Relaxed structures: Fm-3m PrH2(111) on P-43m Cu3TaTe4(110)

11 cells of PrH2(111) on 3 of Cu3TaTe4(110), with [2-31] along [1-11]; the film is strained by +3.9% and −2.6% in the plane and −0.2% along its normal. The learned potential PET-MAD placed the film on the substrate, for up to three pairs of terminations. DFT then relaxed up to 6 Å on each side of the interface, with the rest of the substrate held and the rest of the film rigid, and the same atoms of each slab alone.

The interface (54 Cu, 88 H, 44 Pr, 18 Ta and 72 Te atoms), relaxed in r2SCAN+rVV10:
276
Lattice="5.9073 8.3542 0 -11.8146 8.3542 0 0 0 51.2" pbc="T T F"
Te -7.308 8.41 6.613
Te -1.401 8.41 6.613
Te 4.506 8.41 6.613
Cu -2.771 2.038 7.145
Cu -8.679 10.392 7.145
Cu -2.771 10.392 7.145
Te -4.447 6.197 8.746
Te 1.46 6.197 8.746
Te -4.447 14.551 8.746
Cu -11.803 8.347 8.804
Ta -8.859 8.34 8.805
Cu -5.896 8.347 8.804
Ta -2.951 8.34 8.805
Cu 0.011 8.347 8.804
Ta 2.956 8.34 8.805
Te 1.381 2.213 8.887
Te -4.526 10.567 8.887
Te 1.382 10.567 8.887
Te -1.426 4.18 10.828
Te -7.334 12.535 10.828
Te -1.426 12.535 10.828
Cu -2.931 2.077 10.923
Cu -2.989 6.252 10.884
Cu 2.918 6.252 10.884
Cu -8.839 10.431 10.923
Cu -2.931 10.431 10.923
Cu -2.989 14.606 10.884
Te -7.327 8.332 10.976
Te -1.42 8.332 10.976
Te 4.487 8.332 10.976
Te 1.424 2.014 12.991
Cu -5.907 4.177 12.991
Ta -2.954 4.177 12.991
Cu 0 4.177 12.991
Ta 2.954 4.177 12.991
Te -4.483 6.341 12.991
Te 1.424 6.341 12.991
Te -4.483 10.368 12.991
Te 1.424 10.368 12.991
Cu -5.907 12.531 12.991
Ta -2.954 12.531 12.991
Te -4.483 14.695 12.991
Te -7.331 8.354 15.004
Te -1.424 8.354 15.004
Te 4.484 8.354 15.004
Cu -2.954 2.089 15.079
Cu -8.861 6.266 15.079
Cu -2.954 6.266 15.079
Cu 2.954 6.266 15.079
Cu -8.861 10.443 15.079
Cu -2.954 10.443 15.079
Te -1.424 4.177 15.154
Te -7.331 12.531 15.154
Te -1.424 12.531 15.154
Cu 0 0 17.168
Te 1.424 2.164 17.168
Te -4.484 6.191 17.168
Te 1.424 6.191 17.168
Ta -8.861 8.354 17.168
Cu -5.907 8.354 17.168
Ta -2.954 8.354 17.168
Cu 0 8.354 17.168
Ta 2.954 8.354 17.168
Te -4.483 10.518 17.168
Te 1.424 10.518 17.168
Te -4.483 14.545 17.168
Te -1.424 4.177 19.181
Te -7.331 12.531 19.181
Te -1.424 12.531 19.181
Cu -2.954 2.089 19.256
Cu -8.861 6.266 19.256
Cu -2.954 6.266 19.256
Cu 2.954 6.266 19.256
Te -7.331 8.354 19.331
Te -1.424 8.354 19.331
Te 4.484 8.354 19.331
Cu -8.861 10.443 19.256
Cu -2.954 10.443 19.256
Te 1.424 2.014 21.345
Cu -5.907 4.177 21.345
Ta -2.954 4.177 21.345
Cu 0 4.177 21.345
Ta 2.954 4.177 21.345
Te -4.483 6.341 21.345
Te 1.424 6.341 21.345
Te -4.483 10.368 21.345
Te 1.424 10.368 21.345
Cu -5.907 12.531 21.345
Ta -2.954 12.531 21.345
Te -4.483 14.695 21.345
Cu -2.954 2.089 23.433
Cu -8.861 6.266 23.433
Cu -2.954 6.266 23.433
Cu 2.954 6.266 23.433
Te -7.331 8.354 23.359
Te -1.424 8.354 23.359
Te 4.484 8.354 23.359
Cu -8.861 10.443 23.433
Cu -2.954 10.443 23.433
Te -1.424 4.177 23.508
Te -7.331 12.531 23.508
Te -1.424 12.531 23.508
Cu 0 0 25.522
Te 1.424 2.164 25.522
Te -4.484 6.191 25.522
Te 1.424 6.191 25.522
Ta -8.861 8.354 25.522
Cu -5.907 8.354 25.522
Ta -2.954 8.354 25.522
Cu 0 8.354 25.522
Ta 2.954 8.354 25.522
Te -4.483 10.518 25.522
Te 1.424 10.518 25.522
Te -4.483 14.545 25.522
Te -1.421 4.215 27.42
Te -1.367 12.567 27.35
Cu -2.865 10.452 27.521
Cu -2.959 2.107 27.627
Cu -8.827 6.288 27.575
Cu -2.955 6.315 27.586
Cu 2.952 6.262 27.642
Cu -8.908 10.471 27.641
Te -7.386 12.527 27.588
Te -7.341 8.389 27.693
Te -1.386 8.355 27.679
Te 4.479 8.369 27.688
Cu 0.15 4.275 29.45
Cu -5.855 4.196 29.48
Ta -2.949 12.529 29.482
Ta -2.991 4.293 29.552
Te -4.292 10.303 29.644
Cu -5.799 12.392 29.565
Te -4.565 14.68 29.632
Te 1.371 1.999 29.691
Te -4.566 6.462 29.67
Te 1.56 6.435 29.822
Te 1.527 10.439 29.831
Ta -8.859 12.429 29.912
Te -1.37 4.39 31.612
Te -1.42 12.494 31.643
Cu -3.12 6.245 31.684
Te -6.97 11.893 31.809
Cu -3.463 14.049 31.78
Cu 1.339 4.837 31.86
H -2.898 6.677 33.193
H 4.18 7.303 33.181
H -6.631 8.076 33.226
H 0.365 8.781 33.221
H -10.319 9.563 33.26
H -3.333 10.315 33.338
H -3.802 14.235 33.315
H 1.005 5.062 33.442
H -2.299 2.649 33.728
Pr 3.304 5.235 34.041
Pr -0.559 6.752 34.024
Pr -4.36 8.325 34.019
Pr 2.652 8.972 34.01
Pr -5.365 15.915 34.033
Pr 0.045 2.92 34.05
Pr -3.735 4.42 34.058
Pr -8.069 9.808 34.054
Pr -1.077 10.488 34.087
Pr -4.725 12.071 34.074
Pr -7.414 6.068 34.195
H -0.126 12.553 34.526
H -5.728 10.043 34.729
H -6.21 13.869 34.707
H -0.93 0.876 34.757
H 2.265 3.201 34.782
H -1.473 4.699 34.804
H -5.142 6.273 34.784
H 1.721 6.948 34.761
H -8.976 7.778 34.772
H -2.036 8.466 34.767
H 1.254 10.715 34.754
H -2.533 12.308 34.819
H -7.145 11.831 35.13
H -0.561 6.736 36.344
H -4.298 8.28 36.34
H 2.679 9.023 36.326
H -5.381 15.854 36.343
H -0.028 2.945 36.387
H -3.79 4.457 36.384
H 3.179 5.23 36.392
H -8.086 9.781 36.374
H -1.089 10.565 36.4
H -4.833 12.062 36.392
H -7.513 5.979 36.479
Pr -0.949 0.862 37.179
Pr 2.241 3.167 37.198
Pr -1.489 4.696 37.19
Pr -5.217 6.258 37.217
Pr 1.724 6.981 37.165
Pr -9.025 7.746 37.183
Pr -2.031 8.496 37.18
Pr -5.78 9.984 37.177
Pr 1.213 10.735 37.213
Pr -2.594 12.288 37.226
Pr -6.323 13.817 37.164
H -2.418 2.628 37.974
H 0.792 4.921 37.978
H -2.94 6.439 37.991
H 4.021 7.173 37.986
H -6.722 7.963 38
H 0.254 8.7 37.992
H -10.483 9.472 37.995
H -3.51 10.229 37.988
H -7.255 11.746 37.98
H -0.259 12.52 37.963
H -4.051 14.035 37.992
H -0.973 0.874 39.534
H -1.51 4.672 39.534
H -5.269 6.19 39.534
H 1.712 6.95 39.534
H -9.028 7.709 39.534
H -2.047 8.469 39.534
H -5.806 9.988 39.534
H 1.175 10.747 39.534
H -9.566 11.507 39.534
H -2.584 12.266 39.534
H -6.343 13.785 39.534
Pr -2.452 2.614 40.381
Pr 0.77 4.892 40.381
Pr -2.989 6.411 40.381
Pr 3.992 7.17 40.381
Pr -6.748 7.93 40.381
Pr 0.233 8.69 40.381
Pr -10.507 9.449 40.381
Pr -3.526 10.208 40.381
Pr -7.285 11.727 40.381
Pr -0.304 12.487 40.381
Pr -4.063 14.006 40.381
H -0.164 2.838 41.247
H -3.923 4.357 41.247
H 3.058 5.117 41.247
H -7.683 5.876 41.247
H -0.701 6.636 41.247
H -4.46 8.154 41.247
H 2.521 8.914 41.247
H -8.22 9.673 41.247
H -1.238 10.433 41.247
H -4.997 11.952 41.247
H -5.534 15.749 41.247
H -2.454 2.603 42.831
H 0.768 4.882 42.831
H -2.991 6.401 42.831
H 3.99 7.16 42.831
H -6.751 7.92 42.831
H 0.231 8.679 42.831
H -10.51 9.438 42.831
H -3.528 10.198 42.831
H -7.288 11.717 42.831
H -0.306 12.476 42.831
H -4.065 13.995 42.831
Pr -0.174 2.828 43.591
Pr -3.933 4.347 43.591
Pr 3.048 5.106 43.591
Pr -7.693 5.866 43.591
Pr -0.711 6.625 43.591
Pr -4.47 8.144 43.591
Pr 2.511 8.903 43.591
Pr -8.23 9.663 43.591
Pr -1.248 10.423 43.591
Pr -5.007 11.941 43.591
Pr -5.544 15.739 43.591
H 2.12 3.052 44.518
H -1.64 4.57 44.518
H -5.399 6.089 44.518
H 1.583 6.849 44.518
H -9.158 7.608 44.518
H -2.177 8.368 44.518
H 4.805 9.127 44.518
H -5.936 9.887 44.518
H 1.046 10.646 44.518
H -2.714 12.165 44.518
H -6.473 13.684 44.518

The strained slab of Fm-3m PrH2(111) alone (88 H and 44 Pr atoms), relaxed in r2SCAN+rVV10:
132
Lattice="5.9073 8.3542 0 -11.8146 8.3542 0 0 0 25.6" pbc="T T F"
H -2.262 2.807 7.191
H -6.021 4.325 7.191
H 0.96 5.085 7.191
H -2.799 6.604 7.191
H 4.182 7.363 7.191
H -6.558 8.123 7.191
H 0.423 8.882 7.191
H -10.317 9.642 7.191
H -3.336 10.401 7.191
H -7.095 11.92 7.191
H -3.873 14.199 7.191
Pr 0.038 3.037 8.133
Pr -3.721 4.556 8.133
Pr 3.26 5.316 8.133
Pr -7.48 6.075 8.133
Pr -0.499 6.835 8.133
Pr -4.258 8.354 8.133
Pr 2.724 9.113 8.133
Pr -8.017 9.873 8.133
Pr -1.036 10.632 8.133
Pr -4.795 12.151 8.133
Pr -5.332 15.949 8.132
H -0.9 0.979 8.802
H -1.437 4.777 8.802
H -5.196 6.296 8.802
H 1.786 7.055 8.802
H -8.955 7.814 8.802
H -1.974 8.574 8.802
H -5.733 10.093 8.802
H 1.249 10.852 8.802
H -9.492 11.612 8.802
H -2.511 12.371 8.802
H -6.27 13.89 8.802
H 0.009 3.013 10.425
H -3.751 4.532 10.425
H 3.231 5.292 10.425
H -7.51 6.051 10.425
H -0.529 6.811 10.425
H -4.288 8.33 10.425
H 2.694 9.089 10.425
H -8.047 9.848 10.425
H -1.065 10.608 10.425
H -4.825 12.127 10.425
H -5.362 15.924 10.425
Pr -0.928 0.958 11.226
Pr -1.465 4.756 11.226
Pr -5.224 6.275 11.226
Pr 1.757 7.034 11.226
Pr -8.983 7.793 11.226
Pr -2.002 8.553 11.226
Pr -5.761 10.072 11.226
Pr 1.22 10.831 11.226
Pr -9.52 11.591 11.226
Pr -2.538 12.35 11.226
Pr -6.298 13.869 11.226
H -2.395 2.7 12.048
H 0.827 4.979 12.048
H -2.932 6.498 12.048
H 4.049 7.257 12.048
H -6.692 8.017 12.047
H 0.29 8.776 12.048
H -10.451 9.536 12.047
H -3.469 10.295 12.048
H -7.229 11.814 12.048
H -0.247 12.574 12.048
H -4.006 14.092 12.048
H -0.936 0.946 13.594
H -1.473 4.743 13.594
H -5.232 6.262 13.594
H 1.749 7.022 13.594
H -8.991 7.781 13.594
H -2.01 8.541 13.594
H -5.769 10.059 13.594
H 1.212 10.819 13.594
H -9.528 11.579 13.594
H -2.547 12.338 13.594
H -6.306 13.857 13.594
Pr -2.415 2.685 14.441
Pr 0.807 4.964 14.441
Pr -2.952 6.483 14.441
Pr 4.029 7.242 14.441
Pr -6.711 8.002 14.441
Pr 0.27 8.761 14.441
Pr -10.47 9.521 14.441
Pr -3.489 10.28 14.441
Pr -7.248 11.799 14.441
Pr -0.267 12.559 14.441
Pr -4.026 14.078 14.441
H -0.127 2.91 15.308
H -3.886 4.429 15.308
H 3.095 5.188 15.308
H -7.645 5.948 15.308
H -0.664 6.707 15.308
H -4.423 8.226 15.308
H 2.558 8.986 15.308
H -8.182 9.745 15.308
H -1.201 10.505 15.308
H -4.96 12.024 15.308
H -5.497 15.821 15.308
H -2.417 2.675 16.891
H 0.805 4.953 16.891
H -2.954 6.472 16.891
H 4.027 7.232 16.891
H -6.713 7.991 16.891
H 0.268 8.751 16.891
H -10.473 9.51 16.891
H -3.491 10.27 16.891
H -7.25 11.789 16.891
H -0.269 12.548 16.891
H -4.028 14.067 16.891
Pr -0.137 2.9 17.651
Pr -3.896 4.418 17.651
Pr 3.085 5.178 17.651
Pr -7.655 5.937 17.651
Pr -0.674 6.697 17.651
Pr -4.433 8.216 17.651
Pr 2.548 8.975 17.651
Pr -8.192 9.735 17.651
Pr -1.211 10.494 17.651
Pr -4.97 12.013 17.651
Pr -5.507 15.81 17.651
H -1.065 0.845 18.578
H 2.157 3.123 18.578
H -1.602 4.642 18.578
H -5.362 6.161 18.578
H 1.62 6.921 18.578
H -9.121 7.68 18.578
H -2.139 8.44 18.578
H -5.899 9.959 18.578
H 1.083 10.718 18.578
H -2.676 12.237 18.578
H -6.436 13.756 18.578
